Relaxed surfaces of Fe10Al6B (P-31m)

Miller indices refer to the conventional cell with roughly a = 7.0 Å, c = 4.8 Å. A slab's termination, or an adsorbate's site, needn't be the most stable one. Unless it was free, the lattice is the bulk crystal's, which may come from another functional.

A (0001) slab (12 Al, 2 B and 20 Fe atoms, net moment 47.9 μB), relaxed in r2SCAN:
34
Lattice="7.1126 0 0 -3.5563 6.1597 0 0 0 23.6264" pbc="T T F"
Fe 3.556 2.053 7.121
Al -1.269 2.559 8.081
Al 1.975 3.781 8.081
Al -0.705 5.979 8.081
Fe 5.372 0.146 8.42
Fe 0.997 1.435 8.42
Fe 4.3 4.579 8.42
Fe 3.556 2.053 9.366
Fe 0 4.106 9.393
B 0 0 9.454
Al 1.449 2.517 10.633
Al -2.101 3.646 10.633
Al 0.652 6.156 10.633
Fe 1.625 0 10.722
Fe -0.813 1.407 10.722
Fe 2.744 4.752 10.722
Fe 3.556 2.053 11.827
Fe 0 4.106 11.799
Fe 5.487 0 12.905
Fe 0.812 1.407 12.905
Fe -2.744 4.752 12.905
Al 2.904 0.004 12.993
Al 5.657 2.513 12.993
Al 2.108 3.643 12.993
B 0 0 14.172
Fe 3.556 2.053 14.233
Fe 0 4.106 14.261
Fe -0.744 1.581 15.206
Fe 2.559 4.725 15.206
Fe -1.815 6.013 15.206
Al 4.261 0.18 15.545
Al 1.582 2.379 15.545
Al 4.826 3.6 15.545
Fe 0 4.106 16.505

A (0001) slab with H added as an adsorbate (12 Al, 2 B, 20 Fe and 1 H atoms, net moment 48.1 μB), relaxed in r2SCAN with the first 18 atoms held:
35
Lattice="7.1126 0 0 -3.5563 6.1597 0 0 0 23.6264" pbc="T T F"
Fe 3.556 2.053 5.871
Al -1.269 2.559 6.831
Al 1.975 3.781 6.831
Al -0.705 5.979 6.831
Fe 5.372 0.146 7.17
Fe 0.997 1.435 7.17
Fe 4.3 4.579 7.17
Fe 3.556 2.053 8.116
Fe 0 4.106 8.143
B 0 0 8.204
Al 1.449 2.517 9.383
Al -2.101 3.646 9.383
Al 0.652 6.156 9.383
Fe 1.625 0 9.472
Fe -0.813 1.407 9.472
Fe 2.744 4.752 9.472
Fe 0 4.106 10.549
Fe 3.556 2.053 10.577
Fe 0.787 1.433 11.649
Fe 4.333 4.8 11.597
Al 2.896 0.001 11.716
Fe 5.489 0.022 11.656
Al 5.632 2.554 11.752
Al 2.109 3.625 11.767
B 0.027 0.024 12.922
Fe 0.005 4.161 13.042
Fe 3.544 1.953 13.055
Fe -0.808 1.54 13.915
Fe 2.589 4.777 13.899
Fe -1.784 6.082 13.929
Al 1.509 2.466 14.309
Al 4.824 3.622 14.258
Al 4.276 0.189 14.57
Fe -0.076 4.212 15.34
H 0.206 5.677 16.157

A (0001) slab with H added as an adsorbate (12 Al, 2 B, 20 Fe and 1 H atoms, net moment 47.5 μB), relaxed in r2SCAN with the first 18 atoms held:
35
Lattice="7.1126 0 0 -3.5563 6.1597 0 0 0 23.6264" pbc="T T F"
Fe 3.556 2.053 5.871
Al -1.269 2.559 6.831
Al 1.975 3.781 6.831
Al -0.705 5.979 6.831
Fe 5.372 0.146 7.17
Fe 0.997 1.435 7.17
Fe 4.3 4.579 7.17
Fe 3.556 2.053 8.116
Fe 0 4.106 8.143
B 0 0 8.204
Al 1.449 2.517 9.383
Al -2.101 3.646 9.383
Al 0.652 6.156 9.383
Fe 1.625 0 9.472
Fe -0.813 1.407 9.472
Fe 2.744 4.752 9.472
Fe 0 4.106 10.549
Fe 3.556 2.053 10.577
Fe 0.786 1.395 11.637
Fe 4.293 4.817 11.647
Al 2.101 3.61 11.745
Fe 1.884 6.149 11.688
Al -0.676 6.153 11.727
Al -1.456 2.539 11.768
B 7.038 0.107 12.98
Fe 3.594 1.969 12.987
Fe 0.022 4.136 13.022
Fe 2.556 4.751 13.89
Fe -1.87 6.032 13.903
Fe -0.813 1.686 14.075
Al 1.609 2.386 14.227
Al 4.735 3.644 14.25
Al 4.207 0.081 14.369
Fe -0.148 3.806 15.262
H -0.956 2.334 15.664

A (0001) slab with H added as an adsorbate (12 Al, 2 B, 20 Fe and 1 H atoms, net moment 47.1 μB), relaxed in r2SCAN with the first 18 atoms held:
35
Lattice="7.1126 0 0 -3.5563 6.1597 0 0 0 23.6264" pbc="T T F"
Fe 3.556 2.053 5.871
Al -1.269 2.559 6.831
Al 1.975 3.781 6.831
Al -0.705 5.979 6.831
Fe 5.372 0.146 7.17
Fe 0.997 1.435 7.17
Fe 4.3 4.579 7.17
Fe 3.556 2.053 8.116
Fe 0 4.106 8.143
B 0 0 8.204
Al 1.449 2.517 9.383
Al -2.101 3.646 9.383
Al 0.652 6.156 9.383
Fe 1.625 0 9.472
Fe -0.813 1.407 9.472
Fe 2.744 4.752 9.472
Fe 0 4.106 10.549
Fe 3.556 2.053 10.577
Fe 0.844 1.464 11.624
Fe -2.71 4.696 11.624
Fe 1.866 6.158 11.624
Al 2.865 0 11.767
Al -1.432 2.481 11.767
Al 2.124 3.679 11.767
B 0 0 12.687
Fe 3.556 2.053 12.956
Fe 0 4.106 13.008
Fe -0.68 1.419 13.994
Fe 2.667 4.861 13.994
Fe -1.987 6.039 13.994
Al 4.172 0.163 14.266
Al 1.611 2.465 14.266
Al 4.886 3.531 14.266
H 0 0 14.934
Fe 0 4.106 15.259

A (0001) slab (12 Al, 2 B and 20 Fe atoms, net moment 47.9 μB), relaxed in r2SCAN with the first 18 atoms held:
34
Lattice="7.1126 0 0 -3.5563 6.1597 0 0 0 23.6264" pbc="T T F"
Fe 3.556 2.053 5.871
Al -1.269 2.559 6.831
Al 1.975 3.781 6.831
Al -0.705 5.979 6.831
Fe 5.372 0.146 7.17
Fe 0.997 1.435 7.17
Fe 4.3 4.579 7.17
Fe 3.556 2.053 8.116
Fe 0 4.106 8.143
B 0 0 8.204
Al 1.449 2.517 9.383
Al -2.101 3.646 9.383
Al 0.652 6.156 9.383
Fe 1.625 0 9.472
Fe -0.813 1.407 9.472
Fe 2.744 4.752 9.472
Fe 0 4.106 10.549
Fe 3.556 2.053 10.577
Fe 0.811 1.425 11.634
Fe 4.336 4.781 11.642
Fe 5.465 0.002 11.666
Al 5.649 2.526 11.744
Al -0.662 6.152 11.739
Al 2.11 3.632 11.752
B -0.007 0.074 12.911
Fe 3.566 2 13
Fe 0.001 4.088 13.022
Fe 2.63 4.776 13.89
Fe -1.841 6.082 13.941
Fe -0.749 1.644 13.988
Al 4.267 0.112 14.313
Al 1.608 2.444 14.3
Al 4.796 3.637 14.263
Fe -0.064 4.036 15.284

A (0001) slab with CO added as an adsorbate (12 Al, 2 B, 1 C, 20 Fe and 1 O atoms, net moment 46.1 μB), relaxed in r2SCAN with the first 18 atoms held:
36
Lattice="7.1126 0 0 -3.5563 6.1597 0 0 0 23.6264" pbc="T T F"
Fe 3.556 2.053 5.871
Al -1.269 2.559 6.831
Al 1.975 3.781 6.831
Al -0.705 5.979 6.831
Fe 5.372 0.146 7.17
Fe 0.997 1.435 7.17
Fe 4.3 4.579 7.17
Fe 3.556 2.053 8.116
Fe 0 4.106 8.143
B 0 0 8.204
Al 1.449 2.517 9.383
Al -2.101 3.646 9.383
Al 0.652 6.156 9.383
Fe 1.625 0 9.472
Fe -0.813 1.407 9.472
Fe 2.744 4.752 9.472
Fe 0 4.106 10.549
Fe 3.556 2.053 10.577
Fe 0.794 1.352 11.621
Al 2.907 0.019 11.731
Al 2.094 3.647 11.713
Fe 4.39 4.712 11.651
Fe 1.923 6.155 11.661
Al -1.427 2.497 11.807
B 3.542 6.091 12.931
Fe 3.515 2.101 12.969
Fe 0.05 4.204 13.019
Fe -1.831 6 13.925
Fe -0.776 1.453 14.011
Fe 2.51 4.64 14.003
Al 1.463 2.33 14.128
Al 4.923 3.574 14.195
Al 4.251 0.219 14.281
Fe 0.083 4.103 15.325
C -0.625 1.952 15.662
O -0.447 2.429 16.749

A (0001) slab with CO added as an adsorbate (12 Al, 2 B, 1 C, 20 Fe and 1 O atoms, net moment 47.6 μB), relaxed in r2SCAN with the first 18 atoms held:
36
Lattice="7.1126 0 0 -3.5563 6.1597 0 0 0 23.6264" pbc="T T F"
Fe 3.556 2.053 5.871
Al -1.269 2.559 6.831
Al 1.975 3.781 6.831
Al -0.705 5.979 6.831
Fe 5.372 0.146 7.17
Fe 0.997 1.435 7.17
Fe 4.3 4.579 7.17
Fe 3.556 2.053 8.116
Fe 0 4.106 8.143
B 0 0 8.204
Al 1.449 2.517 9.383
Al -2.101 3.646 9.383
Al 0.652 6.156 9.383
Fe 1.625 0 9.472
Fe -0.813 1.407 9.472
Fe 2.744 4.752 9.472
Fe 0 4.106 10.549
Fe 3.556 2.053 10.577
Fe 5.532 0.015 11.612
Fe -2.751 4.772 11.63
Fe 0.831 1.425 11.657
Al 2.099 3.645 11.749
Al -0.632 6.154 11.733
Al 5.642 2.528 11.752
B 0.041 0.024 12.923
Fe 3.501 2.019 13.031
Fe -0.019 4.117 13.041
Fe -0.729 1.557 13.911
Fe 2.668 4.738 13.897
Fe -1.755 6.057 13.971
Al 4.352 0.139 14.284
Al 1.518 2.492 14.332
Al 4.859 3.573 14.284
Fe -0.123 4.283 15.364
C -0.377 5.523 16.679
O 2.991 0.149 17.501
